Y3GeTe2 (C2/m)

The starting structure is a guess, made by putting other elements into another crystal's structure, and relaxing or resizing it with learned potentials.

Structure relaxed by r2SCAN in our DFT code. Also run on that structure: the hybrid HSE06 (our DFT code). Relaxed separately: PBEsol (our DFT code) and the machine-learned potential PET-OMat-S.

Computing times, on virtual CPUs of a shared AMD EPYC server
Method | k-points | One run
r2SCAN (our DFT code) | 6×6×5 | 90 s on 2 CPUs
r2SCAN (GPAW) | 6×6×5 | not given
PBEsol (our DFT code) | 6×6×5 | 1.9 min on 1 CPU
HSE06 (our DFT code) | 6×6×5 | 3.1 min on 12 CPUs
PET-OMat-S | n/a | under 1 s on 1 CPU
One run is the wall time to compute the 12-atom cell from scratch, at fixed geometry with those k-points, plus any analysis of its bands, orbitals and charges, which differs between methods.

HSE06 tends to make a metal's bands too wide and its moments too large, so a GGA is often nearer to measurement. The density of states is a broadened average over interpolated bands, and can be 20% or more from the value at the Fermi level itself.

Monoclinic, C2/m (No. 12), with a = 7.437 Å, b = 12.864 Å, c = 7.513 Å, β = 109.3°
Ge 4g (0, 0.3323, 0)
Y 4i (0.720, 0, 0.222), 8j (0.253, 0.1768, 0.227)
Te 2a (0, 0, 0), 2d (0, 1/2, 1/2), 4h (0, 0.1601, 1/2)

Property | r2SCAN | HSE06 | PBEsol | PET-OMat-S
Formation energy (eV/atom) | −1.531 | n/a | −1.351 | −1.317
Volume per atom (Å³) | 28.27 | n/a | 27.07 | 28.29
Bulk modulus (GPa) | n/a | n/a | 67 | 59
Density of states within 0.4 eV of E_F (states/eV per atom) | 0.33 | 0.29 | 0.33 | n/a
Shear modulus (GPa) | n/a | n/a | 41 | 34
Debye temperature from elasticity (K) | n/a | n/a | 284 | 262
Highest phonon at Γ (cm⁻¹) | n/a | n/a | 199 | 190

It has no band gap in r2SCAN, and the states at the Fermi level are mainly Y d. It has none in HSE06 either.

At 0 K, PBEsol finds no imaginary vibration at the zone centre.